Relaxed structures from a DFT study of interstitial Si at the Si core of the Frank partial of vacancy type in SiC (P63mc)

They can include metastable forms and reference structures, such as a clean host or a free molecule. Learned potentials proposed many of the starting structures, and made any amorphous part.

The defect in the dipole's cell (C360Si361), relaxed in r2SCAN:
721
Lattice="15.9459 -19.0004 0.0069 16.0182 19.0004 0.1043 0 0 12.3107" pbc="T T T"
Si 21.263 -10.894 0.048
C 15.936 -9.057 0.034
C 14.192 -6.474 0.049
C 21.246 -9.007 0.056
Si 19.467 -8.44 0.051
Si 24.793 -8.065 0.068
C 19.468 -6.556 0.07
Si 15.978 -5.923 0.066
Si 21.22 -5.886 0.076
C 16.025 -4.055 0.099
C 21.226 -4.027 0.095
C 10.704 -3.699 0.066
Si 17.788 -3.44 0.103
Si 22.961 -3.37 0.087
Si 12.544 -3.331 0.099
C 17.87 -1.568 0.135
C 23.092 -1.515 0.088
Si 16.132 -0.937 0.148
Si 21.343 -0.944 0.143
C 8.991 2.859 0.12
C 19.519 3.411 0.131
Si 16.041 4.049 0.141
Si 21.282 3.963 0.112
C 10.691 5.592 0.117
Si 7.118 5.735 0.07
C 16.017 5.922 0.117
Si 12.461 6.36 0.118
Si 17.777 6.563 0.105
C 7.123 7.638 0.071
C 12.468 8.236 0.1
C 17.772 8.455 0.088
Si 10.657 8.657 0.094
Si 15.996 9.065 0.091
C 10.657 10.533 0.08
Si 14.178 11.521 0.085
C 14.154 13.449 0.084
C 12.69 -1.508 0.178
Si 10.978 -0.871 0.23
C 16.132 0.926 0.177
C 21.38 0.899 0.22
Si 14.395 1.546 0.198
Si 19.594 1.542 0.178
C 14.302 3.404 0.156
Si 10.737 3.736 0.152
C 11.044 0.916 0.29
Si 9.223 1.021 0.398
Si 6.353 0.232 1.228
C 7.991 -3.311 1.409
Si 4.45 -2.302 1.426
C 4.49 -0.354 1.354
Si 0.803 0.332 1.448
C 25.347 0.397 1.397
C 16.793 -16.741 1.481
C 18.623 -14.195 1.526
C 13.243 -14.008 1.507
Si 15.043 -13.467 1.519
C 15.046 -11.55 1.545
C 9.728 -11.066 1.524
Si 13.292 -10.795 1.542
C 7.941 -8.373 1.501
Si 11.513 -8.128 1.539
C 6.158 -5.668 1.48
Si 7.963 -5.216 1.464
C 2.619 -2.898 1.458
Si 24.228 -1.128 1.539
C 6.351 2.283 1.483
Si 2.671 2.884 1.477
Si 20.409 -13.52 1.552
C 20.4 -11.592 1.578
Si 18.609 -10.993 1.566
C 18.595 -9.096 1.584
C 13.267 -8.908 1.557
C 23.92 -8.764 1.607
Si 16.828 -8.448 1.579
Si 22.114 -8.321 1.599
C 16.838 -6.561 1.603
C 22.11 -6.455 1.611
C 11.516 -6.25 1.556
Si 18.603 -5.939 1.612
Si 13.336 -5.821 1.59
Si 23.862 -5.741 1.611
C 18.636 -4.067 1.637
C 13.393 -3.975 1.634
C 23.841 -3.929 1.612
Si 15.178 -3.414 1.642
Si 20.385 -3.415 1.639
Si 9.811 -3.006 1.608
Si 25.486 -3.001 1.602
C 29.105 -2.933 1.596
C 30.926 -0.292 1.575
Si 27.262 0.522 1.552
C 27.39 2.552 1.573
Si 29.21 3.053 1.587
Si 8.04 3.3 1.634
Si 23.911 3.789 1.565
C 8.031 5.208 1.621
C 23.946 5.646 1.583
C 18.65 5.924 1.643
Si 25.758 6.045 1.614
Si 9.778 6.082 1.648
Si 20.424 6.5 1.625
C 9.794 7.964 1.633
Si 7.98 8.358 1.61
C 15.124 8.413 1.634
C 20.42 8.386 1.614
Si 23.992 8.74 1.608
Si 13.328 8.925 1.636
Si 18.657 9.073 1.621
C 13.314 10.823 1.622
C 18.64 10.974 1.61
Si 11.506 11.282 1.611
Si 22.198 11.423 1.603
Si 16.856 11.628 1.612
C 11.487 13.203 1.6
C 16.836 13.554 1.6
Si 13.212 14.074 1.602
Si 18.632 14.176 1.587
Si 14.972 16.763 1.578
C 15.275 -1.552 1.685
C 20.476 -1.551 1.676
Si 13.549 -0.915 1.714
Si 18.728 -0.942 1.678
C 13.571 0.924 1.745
C 18.729 0.923 1.708
Si 16.98 1.558 1.704
C 11.685 3.315 1.702
C 22.122 3.348 1.662
C 16.91 3.433 1.679
Si 13.416 3.981 1.69
Si 18.658 4.047 1.667
C 13.376 5.831 1.66
Si 15.129 6.527 1.652
C 9.946 -1.178 1.799
Si 11.831 1.502 1.802
Si 22.219 1.5 1.84
C 8.762 -0.069 2.046
C 7.279 -0.558 2.614
Si 24.506 1.265 2.834
Si 7.174 -2.506 2.904
Si 3.567 0.308 2.93
C 14.051 -16.675 3.021
Si 15.882 -16.086 3.025
Si 12.387 -13.272 3.049
Si 8.843 -7.835 3.04
C 8.827 -5.938 3.02
Si 5.306 -4.942 3.013
C 5.338 -2.999 2.975
C 1.724 -0.319 2.976
C 3.59 2.24 3.007
Si 5.407 2.906 3.031
C 15.918 -14.16 3.054
Si 17.717 -13.55 3.068
C 17.717 -11.631 3.097
C 12.384 -11.359 3.072
Si 15.945 -10.957 3.091
Si 21.263 -10.893 3.125
Si 10.637 -10.54 3.062
C 15.934 -9.063 3.11
C 21.248 -9.006 3.132
C 10.6 -8.654 3.072
Si 19.471 -8.437 3.127
Si 14.178 -8.349 3.102
Si 24.796 -8.061 3.149
C 14.192 -6.475 3.126
C 19.476 -6.55 3.147
C 24.798 -6.193 3.149
Si 15.978 -5.922 3.143
Si 10.656 -5.561 3.095
Si 26.515 -5.281 3.148
C 10.703 -3.699 3.143
Si 22.991 -3.333 3.142
C 26.489 -3.347 3.144
Si 28.157 -2.337 3.137
C 23.163 -1.434 3.117
C 28.094 -0.262 3.106
Si 29.982 0.367 3.11
C 24.719 3.091 3.089
Si 26.557 3.348 3.117
C 5.385 4.867 3.083
C 26.606 5.274 3.139
Si 7.118 5.737 3.146
Si 23.078 6.336 3.128
C 7.124 7.642 3.145
C 23.076 8.212 3.142
Si 21.32 8.959 3.149
C 21.3 10.851 3.143
Si 19.534 11.588 3.145
C 14.138 13.49 3.146
C 19.521 13.51 3.129
Si 15.92 14.189 3.136
C 15.893 16.121 3.123
Si 17.72 16.755 3.102
Si 21.232 -5.876 3.151
C 16.024 -4.054 3.176
C 21.249 -4.009 3.167
Si 17.787 -3.437 3.179
Si 12.543 -3.331 3.176
C 17.868 -1.565 3.212
Si 16.131 -0.935 3.224
Si 21.364 -0.921 3.21
C 16.136 0.928 3.244
C 8.991 2.859 3.198
C 14.302 3.404 3.23
C 19.505 3.417 3.209
Si 10.738 3.736 3.229
Si 21.261 3.988 3.193
Si 16.041 4.05 3.215
C 10.692 5.592 3.193
C 16.017 5.923 3.191
C 21.282 5.85 3.165
Si 12.46 6.361 3.194
Si 17.776 6.566 3.18
C 12.468 8.238 3.177
C 17.77 8.459 3.163
Si 10.659 8.664 3.168
Si 15.992 9.071 3.168
C 10.661 10.545 3.151
C 15.971 10.976 3.154
Si 14.17 11.543 3.155
C 12.688 -1.508 3.255
Si 10.977 -0.871 3.307
C 21.291 0.911 3.329
Si 14.397 1.547 3.27
Si 19.555 1.547 3.265
C 11.043 0.916 3.366
Si 9.223 1.021 3.475
Si 6.353 0.232 4.306
C 4.491 -0.355 4.434
Si 7.963 -5.216 4.542
C 7.992 -3.312 4.487
C 2.617 -2.899 4.539
Si 4.449 -2.302 4.505
Si 0.789 0.331 4.525
C 25.264 0.462 4.45
C 16.786 -16.744 4.56
C 18.62 -14.197 4.603
C 13.235 -14.014 4.585
Si 15.036 -13.472 4.597
Si 20.408 -13.521 4.628
C 15.043 -11.554 4.623
C 9.727 -11.069 4.593
Si 18.608 -10.994 4.641
Si 13.288 -10.8 4.615
C 13.265 -8.911 4.632
C 7.94 -8.373 4.578
Si 11.513 -8.128 4.616
C 11.516 -6.25 4.634
C 6.158 -5.668 4.558
Si 24.234 -1.108 4.631
Si 27.188 0.553 4.603
C 6.351 2.282 4.56
C 27.369 2.551 4.648
Si 2.667 2.881 4.554
Si 23.88 3.812 4.636
C 20.399 -11.593 4.654
C 18.595 -9.095 4.658
C 23.92 -8.767 4.682
Si 16.828 -8.449 4.654
Si 22.115 -8.319 4.675
C 16.84 -6.561 4.678
C 22.113 -6.451 4.686
Si 18.605 -5.937 4.686
Si 13.335 -5.82 4.667
Si 23.861 -5.73 4.684
C 18.64 -4.065 4.711
C 13.392 -3.974 4.71
C 23.84 -3.909 4.683
Si 15.176 -3.413 4.718
Si 20.391 -3.411 4.71
Si 9.811 -3.006 4.686
Si 25.49 -2.991 4.689
C 29.093 -2.927 4.692
C 20.492 -1.55 4.741
C 30.893 -0.294 4.654
Si 29.192 3.049 4.665
Si 8.041 3.3 4.71
C 22.094 3.368 4.739
Si 18.647 4.053 4.744
C 8.031 5.208 4.697
C 23.934 5.661 4.656
C 13.377 5.831 4.736
C 18.646 5.929 4.72
Si 25.751 6.04 4.671
Si 9.779 6.082 4.724
Si 15.13 6.527 4.728
Si 20.417 6.513 4.703
C 9.795 7.964 4.707
Si 7.979 8.357 4.686
C 15.125 8.413 4.71
C 20.417 8.395 4.691
Si 23.991 8.74 4.682
Si 13.329 8.925 4.711
Si 18.655 9.077 4.698
C 13.316 10.825 4.694
C 18.638 10.976 4.686
Si 11.507 11.279 4.688
Si 22.197 11.422 4.68
Si 16.854 11.631 4.689
C 11.489 13.198 4.681
C 16.832 13.556 4.677
Si 13.206 14.08 4.684
Si 18.63 14.176 4.665
Si 14.959 16.763 4.665
C 15.271 -1.551 4.759
Si 13.547 -0.914 4.79
Si 18.731 -0.94 4.75
C 13.571 0.925 4.819
C 18.696 0.924 4.789
Si 16.96 1.559 4.784
C 11.685 3.315 4.779
C 16.902 3.435 4.756
Si 13.416 3.981 4.766
C 9.947 -1.177 4.876
Si 11.831 1.502 4.878
Si 22.165 1.52 4.911
C 8.763 -0.069 5.123
C 7.281 -0.558 5.692
Si 24.446 1.299 5.911
Si 7.174 -2.506 5.981
Si 3.564 0.308 6.006
C 14.044 -16.663 6.1
Si 15.879 -16.081 6.104
C 15.918 -14.155 6.132
Si 17.718 -13.548 6.145
Si 12.384 -13.259 6.123
C 12.385 -11.352 6.15
Si 10.635 -10.543 6.136
C 10.598 -8.656 6.148
Si 8.842 -7.836 6.118
C 8.827 -5.939 6.098
Si 5.306 -4.943 6.09
C 5.339 -3 6.053
C 1.714 -0.319 6.051
C 3.59 2.239 6.083
Si 5.407 2.905 6.107
C 17.718 -11.63 6.174
Si 15.946 -10.954 6.165
Si 21.263 -10.895 6.2
C 15.934 -9.061 6.184
C 21.246 -9.008 6.206
Si 19.47 -8.437 6.202
Si 14.178 -8.35 6.177
Si 24.794 -8.07 6.223
C 19.474 -6.55 6.222
C 14.192 -6.475 6.202
C 24.792 -6.202 6.22
Si 15.977 -5.923 6.218
Si 21.228 -5.878 6.225
Si 10.656 -5.561 6.172
Si 26.512 -5.303 6.23
C 21.243 -4.012 6.241
C 10.704 -3.699 6.221
C 26.475 -3.365 6.236
Si 22.983 -3.332 6.217
Si 28.128 -2.341 6.242
C 23.163 -1.431 6.2
C 28.043 -0.21 6.196
Si 29.952 0.381 6.19
C 24.697 3.121 6.154
Si 26.532 3.408 6.162
C 5.385 4.866 6.159
C 26.596 5.308 6.201
Si 7.118 5.734 6.222
C 21.276 5.864 6.242
Si 23.074 6.345 6.206
C 7.123 7.637 6.22
C 23.076 8.218 6.219
C 17.772 8.459 6.242
Si 10.659 8.656 6.243
Si 21.319 8.961 6.229
Si 15.994 9.068 6.246
C 10.659 10.533 6.224
C 21.299 10.852 6.221
C 15.974 10.971 6.231
Si 14.173 11.529 6.228
Si 19.534 11.588 6.222
C 14.142 13.468 6.215
C 19.521 13.509 6.206
Si 15.917 14.185 6.215
C 15.88 16.121 6.208
Si 17.713 16.754 6.182
C 16.023 -4.055 6.251
Si 17.785 -3.439 6.252
Si 12.544 -3.33 6.254
C 17.861 -1.567 6.279
C 12.69 -1.507 6.333
Si 16.125 -0.935 6.297
Si 21.358 -0.922 6.285
C 16.121 0.929 6.323
Si 14.389 1.547 6.348
Si 19.523 1.55 6.337
C 8.992 2.859 6.275
C 14.299 3.405 6.309
C 19.492 3.422 6.286
Si 10.738 3.736 6.306
Si 21.243 4.007 6.268
Si 16.038 4.051 6.294
C 10.692 5.592 6.27
C 16.017 5.923 6.269
Si 12.462 6.359 6.271
Si 17.776 6.567 6.259
C 12.47 8.235 6.253
Si 10.978 -0.871 6.385
C 11.045 0.916 6.444
C 21.253 0.912 6.395
Si 9.224 1.021 6.553
Si 6.353 0.232 7.383
C 4.49 -0.355 7.509
C 16.793 -16.736 7.634
C 6.158 -5.669 7.636
Si 7.964 -5.216 7.62
C 7.992 -3.312 7.564
C 2.618 -2.9 7.613
Si 4.449 -2.303 7.581
Si 0.784 0.335 7.599
C 25.204 0.502 7.556
Si 27.172 0.771 7.648
C 6.351 2.282 7.637
Si 2.671 2.884 7.629
C 18.625 -14.193 7.679
C 13.243 -13.983 7.661
Si 15.045 -13.454 7.675
Si 20.411 -13.52 7.705
C 20.402 -11.592 7.731
C 15.048 -11.541 7.701
C 9.729 -11.065 7.672
Si 18.611 -10.991 7.717
Si 13.29 -10.794 7.692
C 18.595 -9.094 7.734
C 13.266 -8.907 7.709
C 7.94 -8.374 7.657
Si 16.828 -8.447 7.729
Si 11.512 -8.128 7.693
C 11.516 -6.25 7.711
Si 13.336 -5.821 7.744
C 23.819 -3.938 7.75
Si 24.239 -1.12 7.728
C 30.876 -0.286 7.729
C 27.353 2.679 7.68
Si 29.204 3.095 7.738
Si 23.875 3.828 7.71
C 23.933 5.671 7.736
Si 18.631 14.174 7.742
C 23.914 -8.781 7.755
Si 22.11 -8.327 7.75
C 16.837 -6.562 7.754
C 22.102 -6.461 7.761
Si 18.601 -5.941 7.763
Si 23.85 -5.755 7.756
C 18.631 -4.07 7.786
C 13.393 -3.974 7.788
Si 15.178 -3.413 7.796
Si 20.378 -3.42 7.78
Si 9.811 -3.006 7.763
Si 25.476 -3.05 7.784
C 29.082 -2.995 7.766
C 15.275 -1.551 7.839
C 20.456 -1.561 7.796
Si 18.71 -0.941 7.819
Si 8.041 3.3 7.788
C 16.899 3.435 7.836
C 22.082 3.389 7.803
Si 13.416 3.98 7.845
Si 18.646 4.054 7.826
C 8.031 5.208 7.774
C 13.378 5.829 7.814
C 18.647 5.929 7.802
Si 25.751 6.046 7.752
Si 9.779 6.08 7.801
Si 15.132 6.524 7.808
Si 20.42 6.509 7.788
C 9.795 7.96 7.785
Si 7.978 8.348 7.761
C 15.129 8.408 7.789
C 20.42 8.392 7.774
Si 23.99 8.738 7.763
Si 13.333 8.916 7.788
Si 18.657 9.074 7.778
C 13.321 10.81 7.771
C 18.639 10.974 7.765
Si 11.51 11.25 7.76
Si 22.197 11.422 7.758
Si 16.855 11.626 7.766
C 11.486 13.15 7.755
C 16.834 13.55 7.752
Si 13.207 14.025 7.751
Si 14.941 16.757 7.756
Si 13.549 -0.914 7.87
C 13.572 0.925 7.902
C 18.673 0.924 7.863
Si 22.103 1.54 7.945
Si 16.947 1.56 7.861
C 11.684 3.315 7.857
C 9.948 -1.177 7.954
Si 11.831 1.502 7.958
C 8.764 -0.068 8.201
C 7.28 -0.558 8.769
Si 24.274 1.349 8.944
C 5.339 -3 9.13
Si 7.174 -2.506 9.059
C 1.717 -0.32 9.123
Si 3.565 0.308 9.081
C 14.101 -16.585 9.17
Si 15.909 -16.042 9.177
C 15.94 -14.126 9.208
Si 17.731 -13.533 9.221
Si 12.393 -13.246 9.205
C 12.388 -11.343 9.229
Si 15.953 -10.945 9.243
Si 10.636 -10.541 9.216
C 10.599 -8.655 9.227
Si 8.843 -7.835 9.196
C 8.827 -5.938 9.176
Si 10.656 -5.561 9.25
Si 5.306 -4.943 9.168
C 23.072 -1.511 9.214
C 28.116 0.344 9.245
C 3.591 2.241 9.16
Si 5.407 2.906 9.185
C 24.712 3.122 9.225
C 5.386 4.867 9.238
C 17.727 -11.62 9.251
Si 21.263 -10.895 9.28
C 15.936 -9.055 9.262
C 21.246 -9.009 9.287
Si 19.467 -8.441 9.281
Si 14.178 -8.347 9.255
Si 24.776 -8.102 9.304
C 19.467 -6.557 9.301
C 14.192 -6.473 9.28
C 24.753 -6.254 9.302
Si 15.977 -5.923 9.297
Si 21.219 -5.889 9.304
Si 26.463 -5.441 9.312
C 16.024 -4.055 9.33
C 21.221 -4.03 9.316
C 10.704 -3.699 9.299
C 26.375 -3.613 9.319
Si 17.787 -3.44 9.333
Si 22.952 -3.369 9.274
Si 12.545 -3.33 9.332
Si 21.307 -0.94 9.328
Si 29.995 0.484 9.263
Si 26.546 3.416 9.252
C 26.604 5.312 9.293
C 10.692 5.591 9.349
Si 7.119 5.734 9.301
C 21.283 5.848 9.332
C 16.018 5.921 9.35
Si 23.08 6.333 9.296
Si 17.777 6.564 9.34
C 7.124 7.638 9.301
C 12.471 8.232 9.332
C 23.078 8.21 9.303
C 17.773 8.456 9.321
Si 10.659 8.652 9.324
Si 21.322 8.958 9.31
Si 15.996 9.064 9.324
C 10.655 10.528 9.308
C 21.301 10.85 9.3
C 15.976 10.966 9.309
Si 14.175 11.519 9.308
Si 19.535 11.586 9.3
C 14.144 13.455 9.298
C 19.522 13.508 9.283
Si 15.919 14.176 9.29
C 15.892 16.111 9.273
Si 17.719 16.753 9.254
Si 28.069 -2.758 9.355
C 17.867 -1.567 9.365
C 12.69 -1.507 9.411
Si 16.13 -0.936 9.38
C 16.129 0.929 9.412
C 21.213 0.896 9.435
Si 14.393 1.546 9.432
Si 19.508 1.544 9.405
C 8.991 2.859 9.353
C 14.3 3.404 9.389
C 19.499 3.417 9.367
Si 10.738 3.735 9.385
Si 16.039 4.049 9.376
Si 21.26 3.986 9.354
Si 12.462 6.358 9.35
Si 10.979 -0.871 9.463
Si 26.788 -0.901 9.515
C 11.045 0.916 9.523
Si 9.224 1.021 9.631
Si 6.353 0.232 10.46
C 7.992 -3.311 10.642
C 4.49 -0.355 10.586
C 16.796 -16.735 10.71
C 13.269 -13.953 10.743
C 7.941 -8.374 10.735
C 6.158 -5.668 10.713
Si 7.964 -5.216 10.697
C 2.619 -2.9 10.689
Si 4.45 -2.303 10.658
Si 0.794 0.334 10.671
C 23.926 0.729 10.7
C 6.351 2.283 10.715
Si 2.673 2.885 10.709
C 18.626 -14.191 10.757
Si 20.411 -13.519 10.785
Si 15.062 -13.437 10.751
C 20.402 -11.592 10.811
C 15.057 -11.53 10.779
C 9.728 -11.068 10.753
Si 18.612 -10.99 10.798
Si 13.295 -10.789 10.771
C 18.595 -9.095 10.816
C 13.267 -8.904 10.788
C 23.913 -8.782 10.846
Si 16.828 -8.447 10.81
Si 22.111 -8.324 10.832
Si 11.513 -8.127 10.772
C 16.837 -6.561 10.834
C 22.102 -6.455 10.845
C 11.516 -6.249 10.789
Si 18.602 -5.941 10.843
Si 13.336 -5.821 10.822
Si 23.85 -5.736 10.839
C 23.806 -3.905 10.838
Si 9.811 -3.006 10.841
Si 25.451 -2.983 10.834
Si 23.947 -1.101 10.784
C 30.896 -0.289 10.789
C 27.428 2.769 10.827
Si 29.256 3.134 10.814
Si 23.911 3.783 10.807
C 23.943 5.641 10.827
Si 25.755 6.043 10.84
Si 7.977 8.348 10.846
Si 23.992 8.739 10.842
C 18.64 10.973 10.843
Si 22.198 11.422 10.836
Si 16.856 11.624 10.845
C 11.493 13.144 10.847
C 16.834 13.549 10.83
Si 18.631 14.174 10.819
Si 14.96 16.746 10.802
C 18.634 -4.069 10.868
C 13.393 -3.974 10.866
Si 15.178 -3.414 10.875
Si 20.384 -3.421 10.868
C 29.132 -3.052 10.869
C 15.276 -1.552 10.919
C 20.48 -1.557 10.896
Si 13.549 -0.915 10.948
Si 18.725 -0.945 10.909
Si 22.165 1.44 10.935
Si 8.04 3.3 10.866
C 11.684 3.314 10.936
C 22.133 3.306 10.88
C 16.906 3.433 10.917
Si 13.416 3.98 10.924
Si 18.653 4.048 10.906
C 8.03 5.208 10.854
C 13.377 5.829 10.893
C 18.649 5.924 10.881
Si 9.779 6.08 10.881
Si 15.132 6.523 10.886
Si 20.423 6.503 10.867
C 9.795 7.96 10.866
C 15.129 8.407 10.867
C 20.421 8.388 10.852
Si 13.334 8.916 10.868
Si 18.658 9.072 10.856
C 13.324 10.809 10.854
Si 11.511 11.248 10.856
Si 13.228 14.003 10.859
C 9.947 -1.177 11.032
C 13.571 0.925 10.981
C 18.706 0.921 10.959
Si 27.291 0.869 10.986
Si 11.831 1.501 11.036
Si 16.967 1.557 10.951
C 8.763 -0.069 11.279
C 7.28 -0.558 11.846
Si 7.174 -2.506 12.137
Si 25.062 1.259 12.053
C 14.068 -16.651 12.247
Si 5.306 -4.942 12.246
C 5.338 -2.999 12.207
C 1.72 -0.318 12.201
Si 3.566 0.309 12.159
C 3.591 2.241 12.24
Si 15.894 -16.073 12.257
C 15.928 -14.147 12.286
Si 17.724 -13.543 12.301
Si 12.406 -13.24 12.287
C 17.722 -11.626 12.33
C 12.394 -11.339 12.307
Si 15.951 -10.948 12.326
Si 10.638 -10.542 12.297
C 10.599 -8.656 12.305
Si 14.178 -8.348 12.335
Si 8.843 -7.835 12.274
C 8.827 -5.938 12.253
Si 10.656 -5.56 12.328
Si 28.166 -2.35 12.348
C 28.187 -0.211 12.349
Si 30.018 0.381 12.346
Si 5.407 2.906 12.264
C 24.765 3.081 12.327
C 5.386 4.867 12.317
C 15.893 16.118 12.348
Si 17.72 16.755 12.332
C 24.79 -6.193 12.375
Si 26.512 -5.292 12.371
C 26.475 -3.341 12.359
Si 26.588 3.458 12.379
C 26.618 5.336 12.391
C 21.291 5.833 12.398
Si 23.084 6.33 12.369
C 23.079 8.209 12.378
Si 21.323 8.958 12.386
C 21.301 10.85 12.377
C 15.978 10.965 12.388
Si 19.535 11.587 12.378
C 19.522 13.508 12.361
Si 15.923 14.18 12.369
